Relaxed structures from a DFT study of these cases:
- HfCl4 adsorbed on a full inhibitor layer of trimethylamine (bound by NMe3 → C3H8N* + ½ H2; 3.2 per nm²) on bare Ru(0001)
- the reaction HfCl4 → HfCl3* + Cl* at a full inhibitor layer of trimethylamine (bound by NMe3 → C3H8N* + ½ H2; 3.2 per nm²) on bare Ru(0001)
- the reaction [C3H8N]* + HfCl4 → Cl* + [C3H8N]HfCl3* at a full inhibitor layer of trimethylamine (bound by NMe3 → C3H8N* + ½ H2; 3.2 per nm²) on bare Ru(0001)
- HfCl4 adsorbed on a full inhibitor layer of trimethylamine (bound by NMe3 → C3H8N* + ½ H2; 3.2 per nm²), less one molecule per cell, on bare Ru(0001)
- the reaction HfCl4 → HfCl3* + Cl* at a full inhibitor layer of trimethylamine (bound by NMe3 → C3H8N* + ½ H2; 3.2 per nm²), less one molecule per cell, on bare Ru(0001)

They can include metastable forms and reference structures, such as a clean host or a free molecule. Learned potentials proposed many of the starting structures, and made any amorphous part.

A slab (C15H40N5Ru100), relaxed in r2SCAN+rVV10 with the first 50 atoms held:
160
Lattice="13.485 0 0 -6.7425 11.6784 0 0 0 25" pbc="T T F"
Ru 0 1.557 6
Ru 2.697 1.557 6
Ru 5.394 1.557 6
Ru 8.091 1.557 6
Ru 10.788 1.557 6
Ru -1.349 3.893 6
Ru 1.348 3.893 6
Ru 4.045 3.893 6
Ru 6.742 3.893 6
Ru 9.439 3.893 6
Ru -2.697 6.229 6
Ru 0 6.229 6
Ru 2.697 6.229 6
Ru 5.394 6.229 6
Ru 8.091 6.229 6
Ru -4.046 8.564 6
Ru -1.349 8.564 6
Ru 1.348 8.564 6
Ru 4.045 8.564 6
Ru 6.742 8.564 6
Ru -5.394 10.9 6
Ru -2.697 10.9 6
Ru 0 10.9 6
Ru 2.697 10.9 6
Ru 5.394 10.9 6
Ru 1.348 0.779 8.126
Ru 4.045 0.779 8.126
Ru 6.742 0.779 8.126
Ru 9.439 0.779 8.126
Ru 12.136 0.779 8.126
Ru 0 3.114 8.126
Ru 2.697 3.114 8.126
Ru 5.394 3.114 8.126
Ru 8.091 3.114 8.126
Ru 10.788 3.114 8.126
Ru -1.349 5.45 8.126
Ru 1.348 5.45 8.126
Ru 4.045 5.45 8.126
Ru 6.742 5.45 8.126
Ru 9.439 5.45 8.126
Ru -2.697 7.786 8.126
Ru 0 7.786 8.126
Ru 2.697 7.786 8.126
Ru 5.394 7.786 8.126
Ru 8.091 7.786 8.126
Ru -4.046 10.121 8.126
Ru -1.349 10.121 8.126
Ru 1.348 10.121 8.126
Ru 4.045 10.121 8.126
Ru 6.742 10.121 8.126
Ru -0.016 1.557 10.238
Ru 5.397 1.555 10.24
Ru 8.097 1.565 10.245
Ru 10.781 1.556 10.244
Ru 4.044 3.881 10.24
Ru 6.745 3.895 10.233
Ru 9.437 3.896 10.249
Ru -2.693 6.238 10.242
Ru -0.004 6.234 10.236
Ru 8.094 6.22 10.246
Ru -4.038 8.568 10.235
Ru -1.337 8.561 10.237
Ru 1.336 8.552 10.249
Ru -5.397 10.89 10.241
Ru 2.703 1.568 10.26
Ru -1.354 3.889 10.255
Ru 1.353 3.883 10.252
Ru 2.694 6.232 10.252
Ru 5.401 6.235 10.251
Ru 4.047 8.564 10.253
Ru 6.734 8.561 10.263
Ru -2.702 10.899 10.251
Ru -0.001 10.907 10.271
Ru 2.697 10.909 10.282
Ru 5.389 10.905 10.251
Ru 4.048 0.749 12.28
Ru 1.331 0.796 12.296
Ru 6.747 0.811 12.326
Ru 8.056 3.088 12.339
Ru 10.833 3.118 12.283
Ru -0.027 3.164 12.288
Ru 5.34 3.173 12.332
Ru -1.31 5.449 12.282
Ru 1.325 5.453 12.278
Ru 4.063 5.452 12.323
Ru 6.759 5.465 12.276
Ru -2.767 7.791 12.333
Ru 2.74 7.778 12.283
Ru 5.38 7.768 12.296
Ru 8.114 7.789 12.308
Ru -1.397 10.136 12.294
Ru 1.354 10.065 12.329
Ru 4.045 10.102 12.291
Ru 6.727 10.103 12.335
Ru -4.022 10.161 12.275
Ru 9.467 0.782 12.362
Ru 12.209 0.779 12.367
Ru 2.685 3.118 12.36
Ru 9.465 5.426 12.351
Ru 0.008 7.8 12.367
C -3.892 7.445 14.131
C -0.137 0.403 14.152
H 0.955 0.748 14.2
H 6.943 1.208 14.213
C 7.772 2.005 14.152
C 4.531 3.99 14.154
H 4.3 5.111 14.232
H 8.482 7.733 14.193
H 1.259 9.532 14.15
C 0.65 8.517 14.261
H -1.832 9.552 14.393
N 9.022 1.289 14.525
H 10.124 3.073 14.455
N 3.263 3.294 14.508
N 9.636 6.011 14.516
N 6.647 10.634 14.496
H 4.235 1.429 14.629
H -1.747 6.12 14.615
H 1.46 7.841 14.575
H 4.555 10.533 14.591
H 2.169 5.06 14.835
H -4.761 10.535 14.815
H 7.572 5.85 14.875
H -3.478 8.076 14.935
H -0.559 0.995 14.983
H 7.447 2.681 14.963
H 5.283 3.887 14.956
C 9.986 2.211 15.125
H 1.301 11.209 15.083
C 3.551 2.048 15.225
C -2.585 5.746 15.217
C 5.424 10.221 15.186
H -0.775 10.718 15.243
H 10.938 1.706 15.275
C 2.367 4.111 15.343
H 5.407 9.136 15.292
C -1.21 9.706 15.298
C -5.689 10.297 15.347
H 2.628 1.498 15.397
H -2.461 4.681 15.397
C 8.514 5.643 15.392
N -0.231 8.656 15.386
C 8.763 0.226 15.503
H 1.42 3.585 15.473
H 8.561 4.58 15.621
H 7.777 9.231 15.574
H 2.942 11.368 15.726
H 9.605 2.585 16.089
H 4.032 2.273 16.189
H -2.574 6.288 16.175
H -1.885 9.667 16.158
H 5.367 10.702 16.176
H 2.83 4.304 16.322
H 8.558 6.223 16.326
H -5.733 10.871 16.284
H 8.357 0.659 16.43
H 1.068 7.729 16.733
C 0.437 8.618 16.676
H 1.072 9.502 16.86
H -0.308 8.565 17.473

A slab (C15Cl4H40HfN5Ru100), relaxed in r2SCAN+rVV10 with the first 50 atoms held:
165
Lattice="13.485 0 0 -6.7425 11.6784 0 0 0 27.5" pbc="T T F"
Ru 0 1.557 6
Ru 2.697 1.557 6
Ru 5.394 1.557 6
Ru 8.091 1.557 6
Ru 10.788 1.557 6
Ru -1.349 3.893 6
Ru 1.348 3.893 6
Ru 4.045 3.893 6
Ru 6.742 3.893 6
Ru 9.439 3.893 6
Ru -2.697 6.229 6
Ru 0 6.229 6
Ru 2.697 6.229 6
Ru 5.394 6.229 6
Ru 8.091 6.229 6
Ru -4.046 8.564 6
Ru -1.349 8.564 6
Ru 1.348 8.564 6
Ru 4.045 8.564 6
Ru 6.742 8.564 6
Ru -5.394 10.9 6
Ru -2.697 10.9 6
Ru 0 10.9 6
Ru 2.697 10.9 6
Ru 5.394 10.9 6
Ru 1.348 0.779 8.126
Ru 4.045 0.779 8.126
Ru 6.742 0.779 8.126
Ru 9.439 0.779 8.126
Ru 12.136 0.779 8.126
Ru 0 3.114 8.126
Ru 2.697 3.114 8.126
Ru 5.394 3.114 8.126
Ru 8.091 3.114 8.126
Ru 10.788 3.114 8.126
Ru -1.349 5.45 8.126
Ru 1.348 5.45 8.126
Ru 4.045 5.45 8.126
Ru 6.742 5.45 8.126
Ru 9.439 5.45 8.126
Ru -2.697 7.786 8.126
Ru 0 7.786 8.126
Ru 2.697 7.786 8.126
Ru 5.394 7.786 8.126
Ru 8.091 7.786 8.126
Ru -4.046 10.121 8.126
Ru -1.349 10.121 8.126
Ru 1.348 10.121 8.126
Ru 4.045 10.121 8.126
Ru 6.742 10.121 8.126
Ru 2.695 1.553 10.237
Ru 5.391 1.564 10.245
Ru 8.095 1.563 10.244
Ru 10.786 1.553 10.237
Ru 4.048 3.884 10.225
Ru 6.738 3.883 10.238
Ru 9.439 3.894 10.243
Ru -2.69 6.229 10.249
Ru 5.394 6.241 10.242
Ru 8.098 6.217 10.249
Ru -4.039 8.565 10.238
Ru -1.339 8.57 10.235
Ru 1.346 8.575 10.249
Ru 4.053 8.554 10.24
Ru -2.692 10.894 10.229
Ru 5.399 10.909 10.249
Ru -0.002 1.561 10.266
Ru -1.35 3.891 10.256
Ru 1.345 3.896 10.274
Ru 0 6.223 10.269
Ru 2.695 6.226 10.282
Ru 6.732 8.552 10.255
Ru -5.395 10.883 10.25
Ru 0.013 10.905 10.251
Ru 2.681 10.901 10.259
Ru 4.059 10.129 12.249
Ru 12.2 0.737 12.334
Ru 1.316 0.785 12.323
Ru 4.046 0.78 12.304
Ru 6.782 0.809 12.304
Ru 2.711 3.069 12.3
Ru 8.074 3.091 12.319
Ru 10.79 3.1 12.265
Ru -1.353 5.447 12.281
Ru 4.076 5.439 12.312
Ru 6.767 5.462 12.255
Ru -2.757 7.758 12.314
Ru -0.058 7.774 12.293
Ru 2.696 7.808 12.312
Ru 5.394 7.761 12.286
Ru 8.104 7.787 12.299
Ru -4.002 10.149 12.289
Ru -1.357 10.135 12.286
Ru 6.715 10.069 12.32
Ru 9.455 0.768 12.359
Ru -0.049 3.14 12.385
Ru 5.33 3.193 12.379
Ru 9.453 5.426 12.354
Ru 1.359 5.473 12.364
Ru 1.373 10.039 12.374
C 13.304 0.24 14.128
C 7.802 2.031 14.118
C -3.87 7.482 14.118
H 2.619 8.129 14.11
H 0.918 0.538 14.232
H 6.954 1.263 14.197
H 4.607 5.316 14.207
H 8.524 7.83 14.175
C 1.986 9.151 14.246
C 5.034 4.259 14.266
H -0.069 7.443 14.348
Cl -2.617 10.918 14.279
H 10.188 3.034 14.409
H 4.442 10.637 14.44
N 9.015 1.293 14.53
N 9.586 6.058 14.53
N 6.516 10.481 14.473
H 6.049 4.473 14.649
H -1.8 5.939 14.628
H 2.791 9.767 14.64
Hf 2.071 3.301 14.705
H -0.904 8.99 14.739
Cl -0.408 3.315 14.831
H 12.87 0.854 14.93
H 7.505 2.745 14.902
Cl 1.746 5.687 14.94
H 7.522 6.066 14.892
H -3.425 8.12 14.902
H 4.917 1.702 15.042
H -4.948 10.273 15.024
C 10 2.203 15.106
C -0.153 8.283 15.094
H 5.071 9.072 15.076
C 5.219 10.154 15.053
H 1.199 11.281 15.192
H 10.927 1.674 15.309
C -2.671 5.733 15.259
N 1.106 8.922 15.339
N 4.273 3.669 15.43
C 8.44 5.764 15.401
C 7.551 10.069 15.433
H -2.663 4.686 15.544
C 8.673 0.314 15.57
H 8.401 4.693 15.605
H 7.446 9 15.621
C 4.949 2.426 15.854
H 2.829 11.464 15.886
H 9.613 2.64 16.041
H -0.52 7.792 15.996
H 5.99 2.657 16.1
H 5.143 10.57 16.07
H -2.6 6.355 16.163
H 3.979 5.58 16.296
H 8.532 6.315 16.349
H 8.257 0.842 16.44
H -6.056 10.624 16.37
Cl 1.979 1.617 16.453
C 4.346 4.598 16.584
C 1.743 8.65 16.614
H 4.453 2.017 16.728
H 2.231 7.665 16.653
H 2.505 9.409 16.805
H 5.387 4.684 16.917
H 3.74 4.207 17.404
H 1.006 8.705 17.416

A slab (C15Cl4H40HfN5Ru100), relaxed in r2SCAN+rVV10 with the first 50 atoms held:
165
Lattice="13.485 0 0 -6.7425 11.6784 0 0 0 27.5" pbc="T T F"
Ru 0 1.557 6
Ru 2.697 1.557 6
Ru 5.394 1.557 6
Ru 8.091 1.557 6
Ru 10.788 1.557 6
Ru -1.349 3.893 6
Ru 1.348 3.893 6
Ru 4.045 3.893 6
Ru 6.742 3.893 6
Ru 9.439 3.893 6
Ru -2.697 6.229 6
Ru 0 6.229 6
Ru 2.697 6.229 6
Ru 5.394 6.229 6
Ru 8.091 6.229 6
Ru -4.046 8.564 6
Ru -1.349 8.564 6
Ru 1.348 8.564 6
Ru 4.045 8.564 6
Ru 6.742 8.564 6
Ru -5.394 10.9 6
Ru -2.697 10.9 6
Ru 0 10.9 6
Ru 2.697 10.9 6
Ru 5.394 10.9 6
Ru 1.348 0.779 8.126
Ru 4.045 0.779 8.126
Ru 6.742 0.779 8.126
Ru 9.439 0.779 8.126
Ru 12.136 0.779 8.126
Ru 0 3.114 8.126
Ru 2.697 3.114 8.126
Ru 5.394 3.114 8.126
Ru 8.091 3.114 8.126
Ru 10.788 3.114 8.126
Ru -1.349 5.45 8.126
Ru 1.348 5.45 8.126
Ru 4.045 5.45 8.126
Ru 6.742 5.45 8.126
Ru 9.439 5.45 8.126
Ru -2.697 7.786 8.126
Ru 0 7.786 8.126
Ru 2.697 7.786 8.126
Ru 5.394 7.786 8.126
Ru 8.091 7.786 8.126
Ru -4.046 10.121 8.126
Ru -1.349 10.121 8.126
Ru 1.348 10.121 8.126
Ru 4.045 10.121 8.126
Ru 6.742 10.121 8.126
Ru 2.689 1.556 10.22
Ru 5.389 1.56 10.246
Ru 8.097 1.569 10.247
Ru 4.043 3.908 10.221
Ru 6.751 3.905 10.236
Ru 9.44 3.888 10.246
Ru -2.691 6.227 10.25
Ru -4.035 8.558 10.235
Ru -1.341 8.575 10.234
Ru 1.345 8.58 10.249
Ru 4.048 8.561 10.234
Ru -2.691 10.894 10.223
Ru 5.398 10.888 10.238
Ru 0.013 1.566 10.262
Ru 10.788 1.552 10.253
Ru -1.345 3.892 10.258
Ru 1.348 3.902 10.277
Ru -0.005 6.226 10.268
Ru 2.703 6.207 10.282
Ru 5.379 6.219 10.261
Ru 8.089 6.214 10.251
Ru 6.74 8.557 10.255
Ru -5.398 10.882 10.254
Ru 0.012 10.908 10.254
Ru 2.685 10.892 10.26
Ru 12.157 0.746 12.283
Ru 1.363 0.798 12.271
Ru 4.035 0.78 12.3
Ru 6.765 0.808 12.298
Ru 9.421 0.779 12.349
Ru 2.739 3.069 12.302
Ru 5.371 3.125 12.263
Ru 8.065 3.102 12.345
Ru 10.792 3.112 12.268
Ru -1.351 5.445 12.284
Ru 6.743 5.442 12.283
Ru -2.749 7.757 12.314
Ru -0.063 7.784 12.282
Ru 2.69 7.806 12.295
Ru 5.401 7.76 12.276
Ru 8.115 7.787 12.294
Ru -4.016 10.147 12.29
Ru -1.36 10.139 12.295
Ru 6.755 10.087 12.328
Ru 4.118 10.174 12.32
Ru -0.037 3.095 12.382
Ru 4.087 5.436 12.438
Ru 9.448 5.417 12.352
Ru 1.334 5.485 12.373
Ru 1.377 10.034 12.388
C 7.754 2.016 14.131
C -3.833 7.459 14.131
H 2.528 8.093 14.089
C 5.017 10.976 14.132
H 12.069 0.392 14.202
H 6.895 1.254 14.192
H 8.564 7.807 14.198
C 1.984 9.16 14.268
Cl -2.734 10.94 14.26
H -0.324 7.744 14.392
H 10.165 2.983 14.46
H 5.292 3.092 14.537
N 9.639 6.025 14.517
H 5.155 8.406 14.538
N 6.241 10.21 14.473
N 8.955 1.269 14.565
C 4.38 5.645 14.574
H -1.741 5.953 14.571
H 2.846 9.709 14.645
Hf 2.151 3.504 14.69
H 0.722 0.207 14.818
H 5.417 5.943 14.793
H 7.445 2.714 14.924
Cl -0.259 2.87 14.867
Cl 1.201 5.741 14.908
H 7.581 5.949 14.881
H 3.734 6.471 14.874
H -3.367 8.085 14.911
H -0.876 9.354 14.896
H 4.29 10.921 14.957
C 9.926 2.178 15.172
C -2.596 5.685 15.204
C -0.225 8.529 15.185
C 5.876 8.966 15.154
H 1.102 11.272 15.192
H 6.762 8.357 15.325
C -6.304 10.961 15.32
H 10.834 1.645 15.441
H -2.551 4.623 15.427
C 8.511 5.699 15.398
N 1.125 8.962 15.378
C 5.197 3.569 15.523
N 4.068 4.51 15.512
H -5.404 10.368 15.483
C 8.558 0.303 15.6
H 8.515 4.632 15.615
H 6.119 4.119 15.742
H 2.687 11.446 15.973
H 9.499 2.641 16.076
H -2.515 6.259 16.14
H -0.612 8.058 16.091
H 5.394 9.194 16.118
Cl 2.593 1.785 16.321
H 5.032 2.785 16.26
H 8.58 6.268 16.337
H 6.714 11.211 16.283
H 8.1 0.846 16.44
C 1.762 8.638 16.635
H 2.148 7.609 16.668
H 2.604 9.315 16.801
C 3.917 5.022 16.891
H 3.086 5.723 16.931
H 4.837 5.54 17.193
H 1.056 8.77 17.457
H 3.725 4.19 17.57

A slab (C15H40N5Ru100), relaxed in r2SCAN+rVV10 with the first 50 atoms held:
160
Lattice="13.485 0 0 -6.7425 11.6784 0 0 0 25" pbc="T T F"
Ru 0 1.557 6
Ru 2.697 1.557 6
Ru 5.394 1.557 6
Ru 8.091 1.557 6
Ru 10.788 1.557 6
Ru -1.349 3.893 6
Ru 1.348 3.893 6
Ru 4.045 3.893 6
Ru 6.742 3.893 6
Ru 9.439 3.893 6
Ru -2.697 6.229 6
Ru 0 6.229 6
Ru 2.697 6.229 6
Ru 5.394 6.229 6
Ru 8.091 6.229 6
Ru -4.046 8.564 6
Ru -1.349 8.564 6
Ru 1.348 8.564 6
Ru 4.045 8.564 6
Ru 6.742 8.564 6
Ru -5.394 10.9 6
Ru -2.697 10.9 6
Ru 0 10.9 6
Ru 2.697 10.9 6
Ru 5.394 10.9 6
Ru 1.348 0.779 8.126
Ru 4.045 0.779 8.126
Ru 6.742 0.779 8.126
Ru 9.439 0.779 8.126
Ru 12.136 0.779 8.126
Ru 0 3.114 8.126
Ru 2.697 3.114 8.126
Ru 5.394 3.114 8.126
Ru 8.091 3.114 8.126
Ru 10.788 3.114 8.126
Ru -1.349 5.45 8.126
Ru 1.348 5.45 8.126
Ru 4.045 5.45 8.126
Ru 6.742 5.45 8.126
Ru 9.439 5.45 8.126
Ru -2.697 7.786 8.126
Ru 0 7.786 8.126
Ru 2.697 7.786 8.126
Ru 5.394 7.786 8.126
Ru 8.091 7.786 8.126
Ru -4.046 10.121 8.126
Ru -1.349 10.121 8.126
Ru 1.348 10.121 8.126
Ru 4.045 10.121 8.126
Ru 6.742 10.121 8.126
Ru 0.005 1.563 10.249
Ru 5.382 1.557 10.238
Ru 8.093 1.569 10.248
Ru 6.745 3.906 10.24
Ru 9.436 3.889 10.247
Ru -2.697 6.228 10.249
Ru 5.397 6.229 10.225
Ru 8.089 6.212 10.245
Ru -4.032 8.559 10.234
Ru -1.346 8.571 10.234
Ru 4.049 8.56 10.238
Ru 5.397 10.889 10.234
Ru 2.69 1.551 10.252
Ru 10.78 1.551 10.265
Ru -1.348 3.891 10.253
Ru 1.345 3.887 10.251
Ru 4.037 3.903 10.251
Ru -0.009 6.228 10.273
Ru 2.707 6.222 10.254
Ru 1.339 8.577 10.257
Ru 6.736 8.562 10.255
Ru -5.396 10.89 10.252
Ru -2.691 10.894 10.252
Ru 0.001 10.904 10.25
Ru 2.683 10.898 10.264
Ru 4.032 0.743 12.287
Ru 1.374 0.778 12.285
Ru 6.728 0.787 12.313
Ru 12.157 0.774 12.313
Ru -0.034 3.116 12.296
Ru 2.7 3.077 12.342
Ru 5.387 3.129 12.26
Ru 8.05 3.09 12.348
Ru 10.823 3.114 12.282
Ru -1.344 5.41 12.289
Ru 1.362 5.444 12.314
Ru 6.701 5.448 12.29
Ru 5.388 7.73 12.278
Ru -2.769 7.786 12.349
Ru -0.069 7.764 12.304
Ru 2.688 7.822 12.315
Ru 8.109 7.792 12.292
Ru -1.376 10.137 12.292
Ru 6.761 10.097 12.339
Ru -4.009 10.16 12.285
Ru 4.118 10.176 12.319
Ru 9.407 0.786 12.36
Ru 3.998 5.444 12.372
Ru 9.437 5.418 12.351
Ru 1.362 10.038 12.389
C 7.696 2.017 14.142
C -3.918 7.454 14.131
H 2.635 8.098 14.103
C 4.996 10.999 14.124
H 12.039 0.431 14.192
H 6.844 1.241 14.186
C 2.884 5.02 14.167
H 8.473 7.8 14.184
C 2.006 9.13 14.247
H 1.802 5.361 14.263
H -0.738 8.758 14.443
H 10.092 2.996 14.505
H 4.98 3.547 14.534
N 2.876 3.571 14.489
N 9.543 6.018 14.522
H 0.144 7.175 14.471
N 6.226 10.25 14.486
N 8.9 1.274 14.588
H -1.848 5.96 14.65
H 5.177 8.422 14.592
H 2.815 9.736 14.653
H 0.647 0.283 14.814
H 7.464 5.931 14.819
H 7.349 2.702 14.938
H 0.816 3.455 14.89
H -3.478 8.077 14.928
H 4.267 10.954 14.949
H 3.377 5.609 14.959
C -0.063 8.125 15.038
C 4.133 3.164 15.125
H 4.185 2.076 15.18
C 9.859 2.186 15.209
C 5.875 9.017 15.197
H 1.063 11.249 15.177
C -2.718 5.696 15.26
C -6.336 11.026 15.327
C 1.763 3.188 15.367
C 8.383 5.691 15.363
H 6.772 8.432 15.391
N 1.138 8.838 15.356
H 10.774 1.657 15.47
H 1.788 2.109 15.521
H 10.806 4.635 15.491
H -5.412 10.463 15.468
C 8.503 0.286 15.604
H 8.386 4.626 15.588
H -0.6 7.829 15.942
H 2.634 11.432 15.981
H 9.426 2.629 16.121
H 4.205 3.599 16.134
H -2.685 6.275 16.196
H 5.386 9.265 16.152
H 1.852 3.704 16.334
H 8.421 6.266 16.301
H 2.234 7.254 16.267
H 6.685 11.243 16.301
H 8.026 0.81 16.446
C 1.848 8.267 16.487
H 2.7 8.902 16.741
H 1.188 8.206 17.354

A slab (C15H40N5Ru100), relaxed in r2SCAN+rVV10 with the first 50 atoms held:
160
Lattice="13.485 0 0 -6.7425 11.6784 0 0 0 25" pbc="T T F"
Ru 0 1.557 6
Ru 2.697 1.557 6
Ru 5.394 1.557 6
Ru 8.091 1.557 6
Ru 10.788 1.557 6
Ru -1.349 3.893 6
Ru 1.348 3.893 6
Ru 4.045 3.893 6
Ru 6.742 3.893 6
Ru 9.439 3.893 6
Ru -2.697 6.229 6
Ru 0 6.229 6
Ru 2.697 6.229 6
Ru 5.394 6.229 6
Ru 8.091 6.229 6
Ru -4.046 8.564 6
Ru -1.349 8.564 6
Ru 1.348 8.564 6
Ru 4.045 8.564 6
Ru 6.742 8.564 6
Ru -5.394 10.9 6
Ru -2.697 10.9 6
Ru 0 10.9 6
Ru 2.697 10.9 6
Ru 5.394 10.9 6
Ru 1.348 0.779 8.126
Ru 4.045 0.779 8.126
Ru 6.742 0.779 8.126
Ru 9.439 0.779 8.126
Ru 12.136 0.779 8.126
Ru 0 3.114 8.126
Ru 2.697 3.114 8.126
Ru 5.394 3.114 8.126
Ru 8.091 3.114 8.126
Ru 10.788 3.114 8.126
Ru -1.349 5.45 8.126
Ru 1.348 5.45 8.126
Ru 4.045 5.45 8.126
Ru 6.742 5.45 8.126
Ru 9.439 5.45 8.126
Ru -2.697 7.786 8.126
Ru 0 7.786 8.126
Ru 2.697 7.786 8.126
Ru 5.394 7.786 8.126
Ru 8.091 7.786 8.126
Ru -4.046 10.121 8.126
Ru -1.349 10.121 8.126
Ru 1.348 10.121 8.126
Ru 4.045 10.121 8.126
Ru 6.742 10.121 8.126
Ru -0.004 1.559 10.226
Ru 8.078 1.554 10.231
Ru 10.816 1.568 10.246
Ru -1.347 3.896 10.23
Ru 4.036 3.903 10.245
Ru -2.693 6.211 10.244
Ru 8.092 6.229 10.249
Ru -4.057 8.565 10.231
Ru 6.735 8.564 10.232
Ru -5.394 10.892 10.244
Ru -0.003 10.908 10.237
Ru 2.681 10.895 10.25
Ru 5.403 10.914 10.235
Ru 2.695 1.562 10.25
Ru 5.399 1.562 10.255
Ru 1.353 3.89 10.263
Ru 6.745 3.893 10.265
Ru 9.458 3.888 10.265
Ru -0.011 6.234 10.273
Ru 2.696 6.226 10.261
Ru 5.385 6.229 10.254
Ru -1.335 8.558 10.259
Ru 1.335 8.567 10.251
Ru 4.044 8.55 10.254
Ru -2.7 10.897 10.256
Ru 4.055 0.738 12.286
Ru 1.359 0.776 12.276
Ru 6.721 0.751 12.299
Ru 9.425 0.78 12.277
Ru -0.036 3.095 12.29
Ru 5.392 3.118 12.312
Ru 8.091 3.105 12.303
Ru -1.328 5.404 12.302
Ru 1.308 5.423 12.294
Ru 6.74 5.472 12.278
Ru 5.394 7.73 12.285
Ru -2.725 7.81 12.295
Ru 2.699 7.779 12.322
Ru 8.146 7.78 12.334
Ru 1.357 10.086 12.346
Ru 4.079 10.131 12.274
Ru 6.766 10.097 12.336
Ru -4.032 10.163 12.279
Ru -1.363 10.153 12.28
Ru 12.162 0.706 12.377
Ru 2.67 3.075 12.355
Ru 10.754 3.069 12.383
Ru 4.06 5.409 12.412
Ru 9.436 5.45 12.354
Ru -0.005 7.777 12.383
H 9.446 1.2 14.058
C 9.68 2.392 14.091
H 8.573 2.749 14.146
C -4.229 7.496 14.123
C 5.081 11.17 14.128
H 5.244 3.518 14.241
C 4.321 4.191 14.177
H -3.129 7.84 14.162
C 1.64 9.063 14.186
H 4.206 10.418 14.153
H 2.488 8.307 14.254
N 3.163 3.309 14.496
N 9.297 6.069 14.519
N 0.409 8.315 14.548
H -0.766 10.074 14.549
N 6.285 10.376 14.486
H 7.196 5.961 14.608
H 0.658 0.455 14.716
H 4.339 1.572 14.722
H 1.793 4.868 14.668
H 5.261 8.547 14.715
H -1.433 3.196 14.916
H -2.123 5.976 14.851
H -4.631 8.12 14.942
H 11.509 0.137 14.961
H 4.524 4.899 14.998
H 1.914 9.79 14.971
H 1.52 6.636 15.071
C 8.067 5.685 15.219
C -0.565 9.205 15.19
C -6.243 11.188 15.246
C 3.561 2.119 15.265
C 2.125 4.009 15.25
C 5.955 9.182 15.279
H -5.293 10.658 15.327
H 2.697 1.467 15.39
N 10.122 2.615 15.432
H 1.272 3.344 15.395
H 8.068 4.611 15.398
C -3.048 5.804 15.407
H -1.493 8.666 15.377
C 0.705 7.223 15.484
H 6.863 8.614 15.476
H -0.171 6.587 15.61
C 11.537 2.693 15.738
H 10.389 4.769 15.729
H 12.008 1.713 15.89
H -0.155 9.578 16.141
H 8.279 2.065 16.244
H 3.949 2.421 16.249
H 2.515 4.346 16.223
H 7.999 6.219 16.179
H 5.487 9.478 16.229
H 6.841 11.4 16.25
H -3.09 6.478 16.277
C 9.345 1.933 16.446
H 9.55 0.848 16.469
H 1.011 7.633 16.457
H -1.814 3.268 16.662
H 9.571 2.346 17.432
